Relaxed structures: CaSnO3/NaSbO3 on NdGaO3(001)

Each layer is strained to the substrate's lattice, and an alloy is one ordered cell. In a superlattice, the layers' middles were held while the interfaces relaxed.

A superlattice of the two layers (Ca11Na13O72Sb13Sn11), relaxed in r2SCAN:
120
Lattice="5.47 0 0 0 5.47 0 0 0 46.9954" pbc="T T T"
Sn 0.024 0.025 -0.003
Sb 2.718 2.773 0.011
O 3.838 1.215 0.48
O 4.306 3.891 0.486
O 0.499 0.179 2.016
Ca 5.413 2.492 1.994
O 2.231 2.913 1.988
Ca 2.782 5.243 1.992
O 3.784 1.073 3.609
O 4.413 3.805 3.607
Sn 5.461 0.009 4.023
Sn 2.745 2.745 4.031
O 1.063 1.676 4.431
O 1.673 4.407 4.429
Ca 2.671 0.269 6.029
O 3.274 2.557 6.033
Ca 0.065 3.005 6.03
O 4.934 5.293 6.029
O 1.066 1.661 7.607
O 1.669 4.396 7.607
Sn 0 0 8.039
Sn 2.735 2.735 8.039
O 3.801 1.074 8.471
O 4.404 3.809 8.471
O 0.541 0.183 10.049
Ca 5.406 2.467 10.049
O 2.194 2.918 10.049
Ca 2.799 5.202 10.049
O 3.801 1.074 11.627
O 4.404 3.809 11.627
Sn 0 0 12.058
Sn 2.735 2.735 12.058
O 1.066 1.661 12.49
O 1.669 4.396 12.49
Ca 2.671 0.268 14.068
O 3.276 2.552 14.068
Ca 0.064 3.003 14.068
O 4.929 5.287 14.068
O 1.067 1.657 15.637
O 1.662 4.39 15.632
Sn 5.467 0.001 16.074
Sn 2.734 2.736 16.074
O 3.792 1.068 16.499
O 4.404 3.809 16.516
O 0.535 0.175 18.074
Ca 5.4 2.477 18.114
O 2.201 2.924 18.075
Ca 2.797 5.209 18.097
O 3.826 1.109 19.641
O 4.389 3.818 19.742
Sn 0.014 0.012 20.082
Sn 2.707 2.725 20.085
O 1.007 1.711 20.435
O 1.642 4.382 20.506
Na 2.69 0.197 22.037
Ca 0.052 3.006 22.017
O 3.233 2.562 22.139
O 4.975 5.341 22.141
O 1.57 4.289 23.634
O 1.101 1.608 23.664
Sb 5.444 0.003 24.028
Sb 2.748 2.716 24.026
O 3.844 1.114 24.439
O 4.373 3.825 24.355
O 0.493 0.116 25.933
O 2.247 2.87 25.935
Na 5.434 2.531 25.959
Na 2.768 5.255 25.974
O 3.869 1.142 27.509
O 4.335 3.88 27.499
Sb 2.735 2.734 27.851
Sb 0.001 5.469 27.851
O 1.129 1.597 28.189
O 1.606 4.332 28.194
Na 2.696 0.197 29.772
O 3.217 2.613 29.763
Na 0.041 2.931 29.772
O 4.989 5.346 29.763
O 1.131 1.595 31.335
O 1.604 4.33 31.335
Sb 0 0 31.679
Sb 2.735 2.735 31.679
O 3.866 1.14 32.024
O 4.339 3.875 32.024
O 0.482 0.122 33.594
Na 5.429 2.538 33.594
O 2.253 2.857 33.594
Na 2.776 5.273 33.594
O 3.866 1.14 35.164
O 4.339 3.875 35.164
Sb 0 0 35.508
Sb 2.735 2.735 35.508
O 1.131 1.595 35.853
O 1.604 4.33 35.853
Na 2.694 0.197 37.423
O 3.217 2.613 37.423
Na 0.041 2.932 37.423
O 4.988 5.348 37.423
O 1.132 1.588 38.989
O 1.603 4.324 38.989
Sb 2.734 2.73 39.341
Sb 0.001 5.464 39.341
O 3.866 1.134 39.68
O 4.34 3.869 39.679
Na 5.429 2.526 41.249
O 0.486 0.116 41.255
O 2.248 2.849 41.252
Na 2.778 5.264 41.254
O 3.87 1.136 42.81
O 4.338 3.86 42.803
Sb 2.742 2.724 43.169
Sb 5.468 5.457 43.171
O 1.149 1.572 43.525
O 1.605 4.306 43.519
Na 2.716 0.199 45.035
Na 0.033 2.936 45.035
O 3.227 2.593 45.097
O 4.983 5.319 45.053
O 1.052 1.782 46.758
O 1.764 4.465 46.754
